Relaxed structures: R-3m SrCN2(01-12) on P-43m Cu3VSe4(110)

2 cells of SrCN2(01-12) on 1 of Cu3VSe4(110), with [01-1-1] along [001]; the film is strained by +0.2% and −0.8% in the plane and +1.0% along its normal. The learned potential PET-MAD placed the film on the substrate, for up to three pairs of terminations. DFT then relaxed up to 6 Å on each side of the interface, with the rest of the substrate held and the rest of the film rigid, and the same atoms of each slab alone.

The interface (12 C, 18 Cu, 24 N, 24 Se, 12 Sr and 6 V atoms), relaxed in r2SCAN+rVV10:
96
Lattice="5.5464 0 0 0 7.8438 0 0 0 56" pbc="T T F"
Se 4.11 0.018 7.051
Cu 3.091 2.006 7.512
Se 1.463 5.954 8.908
Cu 5.542 0.001 8.959
Se 1.378 1.976 9.034
V 2.76 7.822 8.986
Cu 2.732 5.874 10.923
Se 4.127 7.818 10.894
Cu 2.793 1.952 10.954
Se 4.128 3.928 10.989
Se 1.415 2.002 12.905
Cu 0 3.922 12.905
V 2.773 3.922 12.905
Se 1.415 5.842 12.905
Se 4.131 3.922 14.825
Se 4.131 0 14.907
Cu 2.773 1.961 14.866
Cu 2.773 5.883 14.866
Cu 0 0 16.827
V 2.773 0 16.827
Se 1.415 1.92 16.827
Se 1.415 5.923 16.827
Se 4.131 0 18.747
Cu 2.773 1.961 18.788
Se 4.131 3.922 18.828
Cu 2.773 5.883 18.788
Se 1.415 2.002 20.749
Cu 0 3.922 20.749
V 2.773 3.922 20.749
Se 1.415 5.842 20.749
Cu 2.773 1.961 22.71
Se 4.131 3.922 22.669
Cu 2.773 5.883 22.71
Se 4.131 0 22.75
Cu 0 0 24.671
V 2.773 0 24.671
Se 1.415 1.92 24.671
Se 1.415 5.923 24.671
Se 4.135 0.008 26.587
Cu 2.749 1.954 26.643
Se 4.13 3.909 26.62
Cu 2.798 5.883 26.613
Cu 0.032 3.905 28.516
V 2.792 3.924 28.554
Se 1.407 5.868 28.567
Se 1.484 2.026 28.656
Se 4.135 3.885 30.427
Cu 2.597 5.659 30.528
N 2.373 6.344 32.332
Sr 0.741 0.449 32.895
N 2.286 2.38 32.943
Sr 0.702 4.303 32.905
C 3.493 6.341 32.874
C 3.477 2.356 33.19
N 4.585 6.338 33.413
N 4.686 2.34 33.45
N 0.924 0.357 35.486
N 0.91 4.402 35.497
C 2.031 0.396 36.021
Sr 4.844 2.374 36.019
C 2.023 4.362 36.02
Sr 4.784 6.304 36.026
N 3.135 4.322 36.545
N 3.138 0.433 36.557
N 5.085 2.438 38.595
N 5.085 6.36 38.595
Sr 3.396 0.373 39.163
C 0.624 2.334 39.163
Sr 3.396 4.294 39.163
C 0.624 6.256 39.163
N 1.71 2.233 39.73
N 1.71 6.155 39.73
N 3.67 0.477 41.745
N 3.67 4.399 41.745
C 4.756 0.373 42.313
Sr 1.981 2.333 42.313
C 4.756 4.295 42.313
Sr 1.981 6.255 42.313
N 0.295 0.272 42.88
N 0.295 4.194 42.88
N 2.217 2.288 44.932
N 2.217 6.21 44.932
C 3.336 2.286 45.436
C 3.336 6.208 45.436
Sr 0.568 0.326 45.488
Sr 0.568 4.247 45.488
N 4.455 2.286 45.939
N 4.455 6.208 45.939
N 0.687 0.326 48.146
N 0.687 4.247 48.146
C 1.861 0.327 48.542
Sr 4.574 2.289 48.502
C 1.861 4.248 48.542
Sr 4.574 6.211 48.502
N 3.023 0.33 48.907
N 3.023 4.251 48.907

The strained slab of R-3m SrCN2(01-12) alone (12 C, 24 N and 12 Sr atoms), relaxed in r2SCAN+rVV10:
48
Lattice="5.5464 0 0 0 7.8438 0 0 0 30.24" pbc="T T F"
N 2.327 2.4 6.985
N 2.327 6.322 6.985
C 3.492 2.4 7.349
C 3.492 6.321 7.349
Sr 0.779 0.439 7.375
Sr 0.779 4.361 7.375
N 4.672 2.399 7.728
N 4.672 6.321 7.727
N 0.856 0.439 9.933
N 0.856 4.361 9.933
C 1.979 0.437 10.434
Sr 4.745 2.397 10.377
C 1.979 4.359 10.434
Sr 4.745 6.319 10.377
N 3.104 0.433 10.931
N 3.104 4.355 10.931
N 5.036 2.452 12.972
N 5.036 6.374 12.972
Sr 3.347 0.386 13.54
C 0.576 2.348 13.539
Sr 3.347 4.308 13.54
C 0.576 6.269 13.539
N 1.661 2.247 14.107
N 1.661 6.169 14.107
N 3.622 0.491 16.122
N 3.622 4.413 16.122
C 4.707 0.387 16.689
Sr 1.933 2.347 16.69
C 4.707 4.309 16.689
Sr 1.933 6.269 16.69
N 0.246 0.286 17.257
N 0.246 4.208 17.257
N 2.168 2.302 19.309
N 2.168 6.224 19.309
C 3.288 2.3 19.812
C 3.288 6.222 19.812
Sr 0.519 0.339 19.864
Sr 0.519 4.261 19.864
N 4.407 2.3 20.315
N 4.407 6.222 20.315
N 0.638 0.339 22.523
N 0.638 4.261 22.523
C 1.813 0.34 22.918
Sr 4.525 2.303 22.878
C 1.813 4.262 22.918
Sr 4.525 6.224 22.878
N 2.974 0.343 23.283
N 2.974 4.265 23.283
